Relaxed structures: Fm-3m BaF2(110) on R-3m CuCrO2(1-102)

2 cells of BaF2(110) on 3 of CuCrO2(1-102), with [001] along [1-10-1]; the film is strained by +2.3% and −3.1% in the plane and +0.6% along its normal. The learned potential PET-MAD placed the film on the substrate, for up to three pairs of terminations. DFT then relaxed up to 6 Å on each side of the interface, with the rest of the substrate held and the rest of the film rigid, and the same atoms of each slab alone.

The interface (18 Ba, 24 Cr, 24 Cu, 36 F and 48 O atoms), relaxed in r2SCAN+rVV10:
150
Lattice="0 5.962 0 -8.9077 0 0 0 0 51.2" pbc="T T F"
O -8.906 3.904 6.851
O -5.936 3.904 6.851
O -2.967 3.904 6.851
Cr -7.422 2.896 7.439
Cr -4.452 2.896 7.439
Cr -1.483 2.896 7.439
Cu -8.906 5.671 7.421
Cu -5.937 5.671 7.421
Cu -2.968 5.671 7.421
O -5.94 1.534 7.814
O -2.97 1.534 7.814
O -0.001 1.534 7.814
O -7.423 3.154 9.356
O -4.453 3.154 9.356
O -1.484 3.154 9.356
Cr -5.939 1.928 9.797
Cr -2.97 1.928 9.797
Cr -0.001 1.928 9.797
Cu -7.422 4.929 9.849
Cu -4.453 4.929 9.849
Cu -1.483 4.929 9.849
O -7.424 0.74 10.33
O -4.455 0.74 10.33
O -1.486 0.74 10.33
O -5.939 2.414 11.741
O -2.969 2.414 11.741
O 0 2.414 11.741
Cr -7.423 1.199 12.256
Cr -4.454 1.199 12.256
Cr -1.485 1.199 12.256
Cu -5.939 4.18 12.256
Cu -2.969 4.18 12.256
Cu 0 4.18 12.256
O -5.939 5.946 12.771
O -2.969 5.946 12.771
O 0 5.946 12.771
O -7.423 1.718 14.173
O -4.454 1.718 14.173
O -1.485 1.718 14.173
Cr -5.939 0.502 14.688
Cr -2.969 0.502 14.688
Cr 0 0.502 14.688
Cu -7.423 3.484 14.688
Cu -4.454 3.484 14.688
Cu -1.485 3.484 14.688
O -7.423 5.25 15.202
O -4.454 5.25 15.202
O -1.485 5.25 15.202
O -5.939 1.021 16.605
O -2.969 1.021 16.605
O 0 1.021 16.605
Cu -5.939 2.787 17.119
Cu -2.969 2.787 17.119
Cu 0 2.787 17.119
Cr -7.423 5.768 17.119
Cr -4.454 5.768 17.119
Cr -1.485 5.768 17.119
O -5.939 4.553 17.634
O -2.969 4.553 17.634
O 0 4.553 17.634
O -7.423 0.324 19.037
O -4.454 0.324 19.037
O -1.485 0.324 19.037
Cu -7.423 2.09 19.551
Cu -4.454 2.09 19.551
Cu -1.485 2.09 19.551
Cr -5.939 5.071 19.551
Cr -2.969 5.071 19.551
Cr 0 5.071 19.551
O -7.423 3.856 20.078
O -4.459 3.857 20.063
O -1.48 3.857 20.063
O -8.905 5.575 21.472
O -5.943 5.575 21.471
O -2.97 5.558 21.464
Cu -5.936 1.39 21.973
Cu -2.971 1.356 21.958
Cu -0.006 1.39 21.973
Cr -7.425 4.349 22.022
Cr -4.47 4.358 21.988
Cr -1.472 4.358 21.988
O -2.971 3.132 22.421
O -5.936 3.15 22.535
O -0.006 3.149 22.535
O -4.437 4.833 23.911
O -1.505 4.832 23.911
O -7.426 4.859 23.936
Cu -7.424 0.757 24.029
Cu -4.507 0.7 24.156
Cu -1.438 0.698 24.16
Cr -2.971 3.491 24.287
Cr -5.933 3.602 24.507
Cr -0.011 3.6 24.507
O -7.425 2.399 24.886
O -4.414 2.385 24.888
O -1.53 2.384 24.888
F -5.817 4.338 26.322
F -0.13 4.333 26.323
Ba -7.436 0.562 27.013
Ba -2.983 0.802 26.968
F -0.768 1.048 27.994
F -5.198 1.052 27.993
F -2.983 5.079 28.852
F -2.983 2.314 29.028
Ba -5.246 3.621 29.006
Ba -0.72 3.621 29.006
F -7.437 2.244 29.067
F -7.437 5.062 29.106
Ba -2.983 0.669 31.143
Ba -7.437 0.681 31.19
F -5.201 2.159 31.197
F -0.765 2.159 31.197
F -5.188 5.135 31.166
F -0.778 5.135 31.166
F -7.437 2.179 33.369
F -2.983 2.179 33.369
Ba -5.21 3.659 33.369
Ba -0.756 3.659 33.369
F -7.437 5.138 33.369
F -2.983 5.138 33.369
Ba -7.437 0.678 35.558
Ba -2.983 0.678 35.558
F -5.21 2.157 35.558
F -0.756 2.157 35.558
F -5.21 5.16 35.558
F -0.756 5.16 35.558
F -7.437 2.179 37.747
F -2.983 2.179 37.747
Ba -5.21 3.659 37.747
Ba -0.756 3.659 37.747
F -7.437 5.138 37.747
F -2.983 5.138 37.747
Ba -7.439 0.678 39.927
Ba -2.985 0.678 39.927
F -5.211 2.163 39.955
F -0.757 2.163 39.955
F -5.209 5.155 39.955
F -0.756 5.155 39.955
F -7.438 2.167 42.138
F -2.984 2.167 42.138
F -7.439 5.153 42.14
F -2.986 5.153 42.14
Ba -5.213 3.66 42.201
Ba -0.759 3.66 42.201
Ba -7.44 0.678 44.207
Ba -2.986 0.678 44.207
F -5.211 2.059 44.269
F -0.757 2.059 44.269
F -5.21 5.254 44.279
F -0.757 5.254 44.279

The strained slab of Fm-3m BaF2(110) alone (18 Ba and 36 F atoms), relaxed in r2SCAN+rVV10:
54
Lattice="0 5.962 0 -8.9077 0 0 0 0 30.72" pbc="T T F"
Ba -7.436 0.669 6.709
Ba -2.982 0.668 6.709
F -5.209 2.063 6.659
F -0.755 2.063 6.661
F -5.208 5.234 6.657
F -0.755 5.234 6.656
Ba -5.209 3.65 8.729
Ba -0.755 3.65 8.729
F -7.435 2.156 8.785
F -2.982 2.156 8.785
F -7.436 5.144 8.784
F -2.981 5.144 8.784
Ba -7.435 0.668 10.995
Ba -2.982 0.669 10.995
F -5.208 2.151 10.973
F -0.754 2.152 10.972
F -5.208 5.148 10.972
F -0.754 5.148 10.972
F -7.434 2.17 13.172
F -2.98 2.17 13.172
Ba -5.207 3.649 13.172
Ba -0.753 3.649 13.172
F -7.434 5.129 13.172
F -2.98 5.129 13.172
Ba -7.434 0.668 15.361
Ba -2.98 0.668 15.361
F -5.207 2.148 15.361
F -0.753 2.148 15.361
F -5.207 5.151 15.361
F -0.753 5.151 15.361
F -7.434 2.17 17.55
F -2.98 2.17 17.55
Ba -5.207 3.649 17.55
Ba -0.753 3.649 17.55
F -7.434 5.129 17.55
F -2.98 5.129 17.55
Ba -7.436 0.669 19.73
Ba -2.982 0.669 19.73
F -5.208 2.153 19.758
F -0.754 2.153 19.758
F -5.206 5.146 19.758
F -0.753 5.146 19.758
F -7.435 2.157 21.942
F -2.981 2.157 21.942
F -7.436 5.143 21.943
F -2.982 5.143 21.943
Ba -5.21 3.651 22.005
Ba -0.756 3.651 22.005
Ba -7.437 0.668 24.01
Ba -2.983 0.668 24.01
F -5.208 2.05 24.072
F -0.754 2.05 24.072
F -5.207 5.244 24.083
F -0.754 5.244 24.083
